Relaxed crystal structures

TbRu2Al2B (P4/mmm), relaxed in r2SCAN:
{"group": "P4/mmm", "cell": {"a": 4.173, "c": 5.446}, "sites": [["Tb", "1a", 0, 0, 0], ["Ru", "2e", 0, 0.5, 0.5], ["Al", "2h", 0.5, 0.5, 0.24], ["B", "1b", 0, 0, 0.5]]}

LaRu2Al2B (P4/mmm), relaxed in r2SCAN:
{"group": "P4/mmm", "cell": {"a": 4.213, "c": 5.674}, "sites": [["La", "1a", 0, 0, 0], ["Ru", "2e", 0, 0.5, 0.5], ["Al", "2h", 0.5, 0.5, 0.2495], ["B", "1b", 0, 0, 0.5]]}

LaRu3B2 (P6/mmm), relaxed in PBEsol:
{"group": "P6/mmm", "cell": {"a": 5.548, "c": 2.993}, "sites": [["La", "1a", 0, 0, 0], ["Ru", "3g", 0.5, 0, 0.5], ["B", "2c", "1/3", "2/3", 0]]}

La2Ru2Al (Immm), relaxed in r2SCAN:
{"group": "Immm", "cell": {"a": 4.005, "b": 6.149, "c": 8.902}, "sites": [["La", "4j", 0.5, 0, 0.3035], ["Ru", "4h", 0, 0.2483, 0.5], ["Al", "2a", 0, 0, 0]]}

Y2Ru2Al (Immm), relaxed in r2SCAN:
{"group": "Immm", "cell": {"a": 4.069, "b": 5.755, "c": 8.56}, "sites": [["Y", "4j", 0.5, 0, 0.2945], ["Ru", "4h", 0, 0.2254, 0.5], ["Al", "2a", 0, 0, 0]]}

Ca2Ru2Al (Immm), relaxed in r2SCAN:
{"group": "Immm", "cell": {"a": 4.295, "b": 5.129, "c": 9.451}, "sites": [["Ca", "4j", 0.5, 0, 0.3008], ["Ru", "4h", 0, 0.2339, 0.5], ["Al", "2a", 0, 0, 0]]}

Ca2Rh2Al (Immm), relaxed in r2SCAN:
{"group": "Immm", "cell": {"a": 3.89, "b": 5.832, "c": 8.995}, "sites": [["Ca", "4j", 0.5, 0, 0.2992], ["Rh", "4h", 0, 0.2411, 0.5], ["Al", "2a", 0, 0, 0]]}

Th2Ru2Al (Immm), relaxed in r2SCAN:
{"group": "Immm", "cell": {"a": 4.235, "b": 6.032, "c": 8.353}, "sites": [["Th", "4j", 0.5, 0, 0.2985], ["Ru", "4h", 0, 0.2515, 0.5], ["Al", "2a", 0, 0, 0]]}

Lu2Ru2Al (Immm), relaxed in r2SCAN:
{"group": "Immm", "cell": {"a": 4.022, "b": 5.709, "c": 8.299}, "sites": [["Lu", "4j", 0.5, 0, 0.295], ["Ru", "4h", 0, 0.2262, 0.5], ["Al", "2a", 0, 0, 0]]}

Y2Ru2Al (I4/mmm), relaxed in r2SCAN:
{"group": "I4/mmm", "cell": {"a": 3.257, "c": 19.01}, "sites": [["Y", "4e", 0, 0, 0.1622], ["Ru", "4e", 0, 0, 0.4264], ["Al", "2a", 0, 0, 0]]}

Y2Ru2Al (Cmmm), relaxed in r2SCAN:
{"group": "Cmmm", "cell": {"a": 3.594, "b": 13.757, "c": 4.268}, "sites": [["Y", "4j", 0, 0.3636, 0.5], ["Ru", "4i", 0, 0.1832, 0], ["Al", "2a", 0, 0, 0]]}
